Relaxed point defects in IrLu15O24 (R-3)

Each is one defect in a periodic cell, named by the atoms that it adds and removes. Nearby atoms may have rearranged, and its site needn't be the most stable one. Unless it was free, the lattice is the bulk crystal's, which may come from another functional.

Ir in place of one O atom (Ir3Lu30O47, charge -3), loosely relaxed in r2SCAN:
80
Lattice="-7.288 -4.2077 5.9601 0 8.4155 5.9601 -7.288 4.2077 -5.9601" pbc="T T T"
Lu -7.278 8.404 -2.971
Lu -7.507 2.023 -2.846
Lu -5.218 5.139 -2.727
Lu -9.15 5.701 -2.59
O -5.601 2.985 -2.437
O -9.152 3.471 -2.421
O -7.024 6.299 -2.358
O -10.775 1.8 -0.872
O -7.619 8.463 -0.767
O -3.398 2.291 -0.732
O -7.519 2.152 -0.529
O -5.371 5.019 -0.442
O -8.958 5.457 -0.383
Lu -12.738 2.864 -0.213
Lu -5.458 2.864 -0.179
Lu -9.328 3.292 -0.176
Lu -7.029 6.437 -0.133
Lu -7.3 0.004 -0.005
Lu -3.62 6.266 0.027
Lu -10.968 6.31 0.078
Lu -11.187 -0.04 0.249
Lu -9.098 9.753 0.194
Lu -1.554 2.83 0.252
O -5.347 0.785 0.634
O -11.229 4.209 0.654
O -5.295 7.625 0.653
O -7.094 10.572 0.958
O -12.42 1.463 1.259
Ir -1.371 0.03 1.353
O -8.877 3.177 1.974
O -5.601 3.346 1.983
O -7.38 6.104 2.011
O -7.603 0.101 2.201
O -3.594 5.968 2.165
O -10.709 6.546 2.253
O -10.532 -0.033 2.416
O -2.006 3.444 2.358
O -9.278 9.215 2.362
Lu -5.71 1.22 2.761
Lu -10.667 4.33 2.774
Lu -5.462 7.07 2.777
Lu -3.608 -1.974 2.882
Lu -10.901 -2.089 2.995
Ir -7.292 4.206 2.987
Lu -9.09 1.337 3.216
Lu -3.909 4.117 3.249
Lu -8.878 7.24 3.211
O -4.046 8.497 3.506
O -5.3 -0.74 3.593
O -12.599 4.937 3.592
O -6.973 8.341 3.748
O -10.965 2.444 3.828
O -3.967 1.922 3.855
O -7.205 2.321 4.004
O -8.963 5.085 3.989
O -5.718 5.22 3.992
O -2.419 6.761 4.645
O -7.352 -2.195 4.881
O -12.53 7.434 4.871
O -9.254 0.681 5.328
O -9.273 7.641 5.329
O -3.363 4.147 5.389
Lu -12.938 5.399 5.74
Lu -3.457 8.397 5.711
Lu -5.313 5.049 6.149
Lu -7.549 1.912 6.15
Lu -9.116 5.526 6.151
O -9.186 3.361 6.438
O -7.083 6.268 6.449
O -5.66 2.9 6.496
O -6.971 -0.129 6.746
O -4.005 6.575 6.726
O -11.142 6.065 6.769
O -7.553 2.098 8.384
O -5.381 5.02 8.415
O -8.938 5.464 8.401
Lu -7.015 6.417 8.727
Lu -5.528 2.897 8.772
Lu -9.318 3.309 8.756
Ir -7.091 4.247 11.435

Ir in place of one O atom (Ir3Lu30O47, charge +2, atomic moments summing to 1 μB), loosely relaxed in r2SCAN:
80
Lattice="-7.288 -4.2077 5.9601 0 8.4155 5.9601 -7.288 4.2077 -5.9601" pbc="T T T"
O -9.222 3.494 -2.648
Lu -9.117 5.682 -2.644
O -5.589 2.975 -2.45
O -7.025 6.286 -2.452
O -10.769 1.797 -0.78
O -7.592 8.491 -0.794
O -3.427 2.274 -0.727
O -7.566 2.185 -0.602
O -5.362 5.04 -0.516
O -8.958 5.467 -0.487
Lu -12.708 2.878 -0.183
Lu -5.528 2.926 -0.172
Lu -7.014 6.435 -0.18
Lu -9.322 3.339 -0.143
Ir -14.366 0.007 0.045
Lu -7.387 0.027 0.03
Lu -10.958 6.323 0.042
Lu -3.622 6.292 0.024
Lu -9.082 9.675 0.181
O -5.458 0.833 0.68
O -11.23 4.208 0.687
O -5.295 7.617 0.652
O -12.876 1.005 1.003
O -7.026 10.681 0.978
Ir -1.812 -0.363 1.281
O -7.358 6.066 1.95
O -8.871 3.19 1.951
O -5.633 3.325 1.975
O -3.53 5.972 2.24
O -10.678 6.564 2.227
O -10.595 0.015 2.321
O -7.637 0.072 2.255
O -1.997 3.377 2.257
O -9.214 9.179 2.29
Lu -5.754 1.214 2.827
Lu -10.636 4.357 2.806
Lu -5.487 7.009 2.753
Lu -12.759 7.077 2.786
Lu -10.906 -2.077 2.948
Lu -14.545 4.204 2.955
Ir -7.289 4.196 2.983
Lu -10.974 10.436 2.999
Lu -7.45 10.356 3.139
Lu -12.507 0.91 3.181
Lu -9.106 1.369 3.192
Lu -3.943 4.054 3.169
Lu -8.817 7.178 3.168
O -3.991 8.409 3.511
O -12.578 4.969 3.598
O -5.305 -0.796 3.658
O -3.926 1.892 3.814
O -11.003 2.436 3.78
O -6.921 8.318 3.778
O -7.231 2.334 4.021
O -8.935 5.071 4.007
O -5.706 5.194 4.001
O -12.761 7.535 4.894
O -7.311 -2.391 5.031
O -1.615 7.631 5.17
O -9.252 0.723 5.308
O -3.334 4.223 5.297
O -9.267 7.603 5.267
Lu -3.783 8.559 5.61
Lu -12.919 5.367 5.724
Lu -8.848 -1.219 6.124
Lu -5.275 5.09 6.14
Lu -9.056 5.506 6.146
Lu -11.124 8.254 6.149
Lu -7.532 1.976 6.158
O -5.637 2.965 6.492
O -9.188 3.368 6.537
O -7.038 6.309 6.503
O -6.954 -0.091 6.711
O -11.114 6.059 6.724
O -3.753 6.624 6.739
O -5.397 5.02 8.418
O -8.935 5.443 8.45
O -7.544 2.142 8.489
Lu -9.327 3.319 8.772
Lu -7.045 6.429 8.771

Ir in place of one O atom (Ir3Lu30O47, charge -2, atomic moments summing to 1 μB), loosely relaxed in r2SCAN:
80
Lattice="-7.288 -4.2077 5.9601 0 8.4155 5.9601 -7.288 4.2077 -5.9601" pbc="T T T"
Lu -3.636 2.099 -2.949
Lu -7.288 8.422 -2.937
O -9.146 3.436 -2.677
Lu -5.237 5.114 -2.722
Lu -9.056 5.615 -2.709
O -5.614 2.949 -2.409
O -7.01 6.315 -2.354
O -10.732 1.81 -0.844
O -3.405 2.278 -0.703
O -7.633 8.446 -0.738
O -7.532 2.147 -0.5
O -8.946 5.425 -0.489
O -5.37 5.007 -0.431
Lu -5.463 2.852 -0.161
Lu -9.322 3.304 -0.158
Lu -7.031 6.417 -0.131
Lu -5.722 9.592 -0.148
Lu -7.301 -0.003 0.002
Lu -10.947 6.296 0.026
Lu -3.64 6.288 0.04
Lu -9.122 9.705 0.247
Lu -11.215 -0.035 0.266
Lu -1.609 2.969 0.265
O -11.221 4.216 0.645
O -5.314 0.755 0.657
O -5.311 7.616 0.69
Ir -0.972 -0.026 1.127
O -7.174 10.45 1.114
O -12.417 1.487 1.266
O -8.9 3.174 1.97
O -5.622 3.327 1.992
O -7.386 6.071 2.004
O -7.621 0.122 2.181
O -3.579 5.957 2.202
O -10.712 6.521 2.232
O -10.552 -0.049 2.419
O -1.997 3.429 2.384
O -9.321 9.146 2.413
Lu -5.724 1.205 2.774
Lu -10.699 4.314 2.782
Lu -5.468 7.037 2.803
Ir -7.307 4.186 2.992
Lu -9.109 1.34 3.222
Lu -3.923 4.069 3.229
Lu -8.878 7.186 3.22
Lu -7.517 10.348 3.19
O -5.29 -0.759 3.579
O -4.021 8.446 3.58
O -12.601 4.964 3.653
O -3.901 1.867 3.785
O -10.989 2.43 3.833
O -6.975 8.28 3.782
O -7.213 2.307 4.011
O -8.989 5.053 3.991
O -5.725 5.186 4.003
O -2.132 6.899 4.734
O -7.515 -1.876 4.792
O -12.75 7.447 4.957
O -9.273 0.74 5.348
O -9.304 7.64 5.333
O -3.377 4.157 5.354
Lu -3.376 8.414 5.735
Lu -5.49 -1.295 5.76
Lu -5.294 5.06 6.148
Lu -9.155 5.531 6.142
Lu -7.547 1.955 6.16
O -9.202 3.373 6.446
O -7.088 6.26 6.428
O -5.634 2.915 6.497
O -6.968 -0.071 6.793
O -11.19 6.087 6.77
O -3.907 6.574 6.756
O -7.537 2.124 8.401
O -5.411 5.002 8.447
O -8.976 5.473 8.367
Lu -9.326 3.315 8.744
Lu -7.063 6.454 8.668
Lu -5.516 2.858 8.76
Lu -3.659 6.326 8.912
Ir -6.911 4.633 11.065

One interstitial O atom (Ir4Lu60O97, charge -2), relaxed in r2SCAN:
161
Lattice="14.576 0 0 7.288 -12.6232 0 7.288 -4.2077 -11.9202" pbc="T T T"
Lu 21.854 -16.813 -11.91
Lu 16.407 -14.003 -11.916
Lu 14.329 -10.602 -11.752
Lu 13.017 -13.819 -11.742
Lu 16.617 -7.496 -11.734
Lu 12.768 -7.084 -11.726
Lu 20.034 -7.05 -11.718
Lu 10.654 -4.367 -11.722
O 17.993 -12.517 -11.474
O 16.247 -9.62 -11.409
O 12.649 -9.222 -11.392
O 14.813 -6.335 -11.395
O 14.807 -12.627 -11.319
O 23.85 -16.04 -11.247
O 23.837 -9.179 -11.24
O 10.694 -6.555 -11.142
O 18.117 -5.966 -11.126
O 16.11 -16.037 -10.95
O 27.491 -15.972 -10.915
O 21.923 -6.123 -10.908
O 20.258 -13.615 -9.966
O 23.552 -13.492 -9.95
O 21.803 -10.746 -9.962
O 16.583 -13.79 -9.764
O 11.036 -10.844 -9.705
O 18.441 -10.279 -9.73
O 14.256 -4.115 -9.702
O 12.623 -13.436 -9.623
O 19.881 -7.655 -9.596
O 11.262 -4.155 -9.609
O 14.364 -10.509 -9.476
O 16.474 -7.567 -9.452
O 12.91 -7.169 -9.45
Lu 18.316 -12.569 -9.229
Lu 23.413 -15.604 -9.127
Lu 23.689 -9.781 -9.123
Lu 16.369 -9.714 -9.103
Lu 12.559 -9.328 -9.117
Lu 14.815 -6.176 -9.116
Lu 14.812 -12.761 -9.04
Ir 21.853 -12.619 -8.941
Lu 10.916 -6.267 -8.93
Lu 18.224 -6.321 -8.929
Lu 12.743 -15.527 -8.759
Lu 25.279 -12.779 -8.751
Lu 20.29 -9.675 -8.757
Lu 21.636 -6.429 -8.753
Lu 9.355 -3.112 -8.808
Lu 20.059 -15.436 -8.712
O 8.955 -5.436 -8.42
O 19.95 -5.05 -8.406
O 14.697 -14.886 -8.301
O 10.627 -8.417 -8.274
O 16.554 -4.969 -8.262
O 25.253 -14.964 -8.152
O 16.609 -11.688 -8.155
O 22.193 -8.511 -8.166
O 18.314 -14.377 -7.983
O 21.948 -14.489 -7.911
O 20.192 -11.763 -7.938
O 23.465 -11.629 -7.928
O 12.988 -9.407 -6.966
O 14.512 -6.525 -6.971
O 16.223 -9.25 -6.943
O 14.277 -12.549 -6.733
O 18.313 -6.646 -6.715
O 11.177 -6.053 -6.72
O 11.252 -12.612 -6.623
O 19.872 -9.206 -6.632
O 12.652 -3.456 -6.584
O 7.046 -6.275 -6.472
O 9.213 -3.356 -6.471
O 5.581 -2.981 -6.425
Lu 11.199 -8.253 -6.152
Lu 9.091 -5.497 -6.166
Lu 14.798 -14.613 -6.12
Lu 16.121 -11.407 -6.113
Lu 16.402 -5.576 -6.146
Lu 19.816 -5.112 -6.133
Lu 21.861 -8.42 -5.956
Lu 3.638 -2.101 -5.952
Ir 14.569 -8.397 -5.947
Lu 10.952 -2.125 -5.906
Lu 9.339 -11.711 -5.773
Lu 12.774 -11.265 -5.78
Lu 20.063 -11.32 -5.798
Lu 17.95 -8.577 -5.765
Lu 13.038 -5.421 -5.756
Lu 14.343 -2.223 -5.763
O 23.534 -13.851 -5.431
O 19.983 -13.454 -5.403
O 22.104 -10.56 -5.431
O 16.552 -13.399 -5.255
O 9.272 -7.622 -5.295
O 17.894 -4.219 -5.28
O 17.992 -10.76 -5.177
O 10.845 -10.186 -5.187
O 14.931 -4.295 -5.172
O 14.63 -10.266 -4.934
O 12.895 -7.532 -4.94
O 16.167 -7.408 -4.938
O 5.69 -5.201 -3.989
O 8.935 -5.076 -3.999
O 7.213 -2.321 -3.965
O 6.948 -8.334 -3.741
O 11.036 -2.419 -3.686
O 3.884 -1.85 -3.738
O 12.61 -11.843 -3.648
O 18.533 -8.392 -3.649
O 12.591 -4.975 -3.646
O 9.205 -11.797 -3.492
O 20.2 -11.369 -3.486
O 14.344 -2.061 -3.487
Lu 8.844 -7.218 -3.163
Lu 3.918 -4.043 -3.169
Lu 9.11 -1.355 -3.155
Lu 16.383 -1.318 -3.158
Lu 19.823 -13.51 -3.147
Lu 7.548 -10.398 -3.114
Lu 18.23 -10.512 -2.98
Ir 7.281 -4.203 -2.976
Lu 14.575 -4.199 -2.974
Lu 10.916 -10.5 -2.943
Lu 14.332 -10.629 -2.795
Lu 16.625 -7.505 -2.798
Lu 12.773 -7.079 -2.799
Lu 5.464 -7.042 -2.79
Lu 10.646 -4.356 -2.793
Lu 5.739 -1.199 -2.781
O 16.247 -9.645 -2.464
O 12.674 -9.229 -2.464
O 14.829 -6.335 -2.473
O 17.894 -12.608 -2.311
O 9.263 -9.187 -2.304
O 16.566 -3.428 -2.31
O 14.91 -12.697 -2.201
O 10.704 -6.531 -2.239
O 18.115 -5.964 -2.215
O 7.356 -6.082 -1.984
O 5.62 -3.324 -1.955
O 8.864 -3.206 -1.961
O 7.23 -10.773 -0.981
O 12.911 -1.044 -1.023
O 1.661 -0.912 -1.028
O 18.448 -10.269 -0.77
O 14.239 -4.12 -0.767
O 11.044 -10.855 -0.737
O 5.261 -7.621 -0.693
O 11.239 -4.143 -0.695
O 5.309 -0.789 -0.667
O 12.948 -7.129 -0.553
O 14.354 -10.472 -0.526
O 16.486 -7.582 -0.521
Lu 18.491 -12.464 -0.186
Lu 16.384 -9.728 -0.177
Lu 12.543 -9.278 -0.192
Lu 14.831 -6.177 -0.184
Lu 16.125 -2.995 -0.187
Lu 3.644 -6.299 0.001
Lu 10.959 -6.262 -0.014
Ir 14.549 -0.058 -0.035
